Relaxed crystal structures

Sr2RuTaO6 (P21/c), relaxed in r2SCAN:
{"group": "P2_1/n", "cell": {"a": 5.666, "b": 5.631, "c": 7.899, "beta": 90.05}, "sites": [["Sr", "4e", 0.5029, 0.5132, 0.2494], ["Ta", "2c", 0, 0.5, 0], ["Ru", "2b", 0.5, 0, 0], ["O", "4e", 0.225, 0.2372, 0.9751], ["O", "4e", 0.2651, 0.7297, 0.9754], ["O", "4e", 0.4523, 0.9962, 0.2518]]}

Ba8Ru4TaW3O24 (Pm-3m), relaxed in r2SCAN:
{"group": "Pm-3m", "cell": {"a": 8.088}, "sites": [["Ba", "8g", 0.2491, 0.2491, 0.2491], ["Ta", "1a", 0, 0, 0], ["W", "3c", 0, 0.5, 0.5], ["Ru", "3d", 0.5, 0, 0], ["Ru", "1b", 0.5, 0.5, 0.5], ["O", "6e", 0.2451, 0, 0], ["O", "12h", 0.2599, 0.5, 0], ["O", "6f", 0.239, 0.5, 0.5]]}

SrLa3Cr2Ru2O12 (P1), relaxed in r2SCAN:
{"group": "P1", "cell": {"a": 5.544, "b": 5.547, "c": 7.841, "alpha": 90.03, "beta": 89.91, "gamma": 90.95}, "sites": [["Sr", "1a", 0.5088, 0.5286, 0.2505], ["La", "1a", 0.997, 0.0295, 0.2506], ["La", "1a", 0.4914, 0.4676, 0.7498], ["La", "1a", 0.001, 0.9697, 0.7509], ["Cr", "1a", -0.0011, 0.5, 0.0024], ["Cr", "1a", 0.5009, -0.0013, 0.499], ["Ru", "1a", 0.5004, 0.0001, 0.0016], ["Ru", "1a", -0.0005, 0.4995, 0.4993], ["O", "1a", 0.2135, 0.2242, 0.9543], ["O", "1a", 0.2853, 0.7173, 0.5367], ["O", "1a", 0.795, 0.784, 0.0388], ["O", "1a", 0.7148, 0.2811, 0.4741], ["O", "1a", 0.2795, 0.7169, 0.9645], ["O", "1a", 0.2219, 0.2106, 0.5448], ["O", "1a", 0.721, 0.2819, 0.0257], ["O", "1a", 0.7858, 0.7954, 0.4631], ["O", "1a", 0.4268, 1.0014, 0.2544], ["O", "1a", 0.0636, 0.4737, 0.2465], ["O", "1a", 0.5694, -0.001, 0.747], ["O", "1a", 0.9279, 0.5209, 0.7542]]}

RuTaO4 (C2/m), relaxed in r2SCAN:
{"group": "C2/m", "cell": {"a": 9.353, "b": 6.116, "c": 4.709, "beta": 89.93}, "sites": [["Ru", "4g", 0, 0.7369, 0], ["Ta", "4i", 0.2318, 0, 0.4822], ["O", "8j", 0.1542, 0.2657, 0.3103], ["O", "4i", 0.3906, 0, 0.2001], ["O", "4i", 0.0935, 0, 0.7957]]}

RuTaO4 (C2/m), no spin, relaxed in r2SCAN:
{"group": "C2/m", "cell": {"a": 9.294, "b": 6.14, "c": 4.691, "beta": 89.71}, "sites": [["Ru", "4g", 0, 0.7351, 0], ["Ta", "4i", 0.23, 0, 0.4814], ["O", "8j", 0.1539, 0.2668, 0.3117], ["O", "4i", 0.3881, 0, 0.1985], ["O", "4i", 0.0898, 0, 0.8021]]}

La8Cr3TiRu4O24 (P-1), relaxed in r2SCAN:
{"group": "P-1", "cell": {"a": 7.901, "b": 7.876, "c": 7.866, "alpha": 90.33, "beta": 90.28, "gamma": 89.26}, "sites": [["La", "2i", 0.2772, 0.7665, 0.2545], ["La", "2i", 0.7714, 0.2693, 0.2508], ["La", "2i", 0.7646, 0.7725, 0.2517], ["La", "2i", 0.2697, 0.2825, 0.2538], ["Ti", "1a", 0, 0, 0], ["Ru", "1b", 0, 0, 0.5], ["Ru", "1c", 0, 0.5, 0], ["Ru", "1d", 0.5, 0, 0], ["Cr", "1e", 0.5, 0.5, 0], ["Cr", "1f", 0.5, 0, 0.5], ["Cr", "1g", 0, 0.5, 0.5], ["Ru", "1h", 0.5, 0.5, 0.5], ["O", "2i", 0.961, 0.7584, 0.9553], ["O", "2i", 0.4569, 0.2537, 0.9608], ["O", "2i", 0.2422, 0.9612, 0.9608], ["O", "2i", 0.7465, 0.4564, 0.9599], ["O", "2i", 0.2543, 0.9597, 0.5439], ["O", "2i", 0.7595, 0.4559, 0.5424], ["O", "2i", 0.96, 0.7474, 0.5441], ["O", "2i", 0.4569, 0.2424, 0.5443], ["O", "2i", 0.4505, 0.0315, 0.2536], ["O", "2i", 0.9537, 0.5326, 0.2538], ["O", "2i", 0.0294, 0.9505, 0.2415], ["O", "2i", 0.5339, 0.4545, 0.2412]]}

SrLa7Cr4Ru4O24 (P1), relaxed in r2SCAN:
{"group": "P1", "cell": {"a": 7.809, "b": 7.94, "c": 7.822, "alpha": 90.05, "beta": 89.96, "gamma": 89.56}, "sites": [["Sr", "1a", 0.2721, 0.7645, 0.2497], ["La", "1a", 0.7741, 0.2622, 0.2495], ["La", "1a", 0.765, 0.7703, 0.25], ["La", "1a", 0.2657, 0.2699, 0.2486], ["La", "1a", 0.7269, 0.2367, 0.7503], ["La", "1a", 0.2244, 0.7357, 0.7503], ["La", "1a", 0.2347, 0.2272, 0.7502], ["La", "1a", 0.733, 0.7329, 0.7513], ["Cr", "1a", 0.0002, -0.0006, 0.0011], ["Cr", "1a", 0.4989, 0.5016, 0.0004], ["Cr", "1a", 0.4992, -0.0005, 0.4989], ["Cr", "1a", 0.0007, 0.4997, 0.4997], ["Ru", "1a", 0, -0.0005, 0.499], ["Ru", "1a", 0.0006, 0.4999, 0], ["Ru", "1a", 0.4996, 0.0001, 0.0009], ["Ru", "1a", 0.499, 0.5009, 0.4996], ["O", "1a", 0.9621, 0.7564, 0.9549], ["O", "1a", 0.4624, 0.2576, 0.9553], ["O", "1a", 0.0382, 0.2434, 0.0434], ["O", "1a", 0.5459, 0.7428, 0.0382], ["O", "1a", 0.2463, 0.9623, 0.9598], ["O", "1a", 0.7475, 0.4602, 0.9654], ["O", "1a", 0.7529, 0.0428, 0.0327], ["O", "1a", 0.2522, 0.5348, 0.0299], ["O", "1a", 0.2534, 0.9619, 0.5406], ["O", "1a", 0.7516, 0.4621, 0.5354], ["O", "1a", 0.7459, 0.0428, 0.4655], ["O", "1a", 0.2479, 0.5329, 0.4682], ["O", "1a", 0.9627, 0.7422, 0.5453], ["O", "1a", 0.4628, 0.2457, 0.5422], ["O", "1a", 0.0369, 0.256, 0.4549], ["O", "1a", 0.5437, 0.7558, 0.4636], ["O", "1a", 0.4627, 0.0375, 0.2538], ["O", "1a", 0.9558, 0.5321, 0.254], ["O", "1a", 0.5417, 0.9707, 0.7464], ["O", "1a", 0.0379, 0.4619, 0.7459], ["O", "1a", 0.0199, 0.9551, 0.2462], ["O", "1a", 0.5279, 0.4515, 0.2461], ["O", "1a", 0.9711, 0.0474, 0.7537], ["O", "1a", 0.4734, 0.5488, 0.7533]]}

SrLa7Cr4Ru4O24 (Pm), relaxed in r2SCAN:
{"group": "Pm", "cell": {"a": 5.537, "b": 15.75, "c": 5.545, "beta": 90.13}, "sites": [["Sr", "1a", 0, 0, 0], ["La", "1a", 0.4979, 0, 0.4863], ["La", "1b", 0.4724, 0.5, 0.4902], ["La", "1b", 0.9718, 0.5, 0.0019], ["La", "2c", 0.4171, 0.2546, 0.5002], ["La", "2c", 0.916, 0.2536, 0.9901], ["Cr", "2c", 0.4468, 0.3776, 0.9951], ["Cr", "2c", 0.9472, 0.3776, 0.4967], ["Ru", "2c", 0.457, 0.1265, 0.9952], ["Ru", "2c", 0.9559, 0.126, 0.4932], ["O", "1a", 0.4532, 0, 0.9038], ["O", "1a", 0.9392, 0, 0.5653], ["O", "1b", 0.4366, 0.5, 0.9258], ["O", "1b", 0.9365, 0.5, 0.5657], ["O", "2c", 0.1662, 0.1497, 0.7867], ["O", "2c", 0.1699, 0.359, 0.7732], ["O", "2c", 0.2232, 0.3961, 0.2719], ["O", "2c", 0.2572, 0.1078, 0.2949], ["O", "2c", 0.4626, 0.2552, 0.0721], ["O", "2c", 0.6629, 0.1511, 0.7007], ["O", "2c", 0.6709, 0.3592, 0.7193], ["O", "2c", 0.7234, 0.3956, 0.2202], ["O", "2c", 0.7478, 0.1092, 0.2001], ["O", "2c", 0.9658, 0.2543, 0.4205]]}
